Relaxed crystal structures

MnBrF (Pmmn), relaxed in r2SCAN+rVV10:
{"group": "Pmmn", "origin": 2, "cell": {"a": 3.717, "b": 3.838, "c": 8.607}, "sites": [["Mn", "2a", 0.25, 0.25, 0.1407], ["F", "2b", 0.25, 0.75, 0.0401], ["Br", "2b", 0.25, 0.75, 0.6652]]}

MnBrCl (P3m1), relaxed in HSE06+D3:
{"group": "P3m1", "cell": {"a": 3.745, "c": 5.906}, "sites": [["Mn", "1a", 0, 0, 0], ["Cl", "1b", "1/3", "2/3", 0.2268], ["Br", "1c", "2/3", "1/3", 0.7376]]}

GdHBr (R-3m), relaxed in r2SCAN+rVV10:
{"group": "R-3m", "cell": {"a": 3.859, "c": 29.042}, "sites": [["Gd", "6c", 0, 0, 0.3809], ["H", "6c", 0, 0, 0.304], ["Br", "6c", 0, 0, 0.1123]]}

GdSBr (R-3m), relaxed in r2SCAN+rVV10:
{"group": "R-3m", "cell": {"a": 4.45, "c": 29.933}, "sites": [["Gd", "6c", 0, 0, 0.3938], ["S", "6c", 0, 0, 0.2997], ["Br", "6c", 0, 0, 0.1175]]}

CoBrCl (P2221), relaxed in r2SCAN+rVV10:
{"group": "P222_1", "cell": {"a": 5.18, "b": 5.573, "c": 5.318}, "sites": [["Co", "2a", 0.2591, 0, 0], ["Br", "2c", 0, 0.2632, 0.25], ["Cl", "2d", 0.5, 0.7612, 0.25]]}

MnBrCl (C2/m), relaxed in r2SCAN+rVV10:
{"group": "I2/m", "cell": {"a": 12.137, "b": 3.757, "c": 6.467, "beta": 91.84}, "sites": [["Mn", "4i", 0.2498, 0, 0.5028], ["Br", "4i", 0.3779, 0, 0.1759], ["Cl", "4i", 0.1385, 0, 0.829]]}
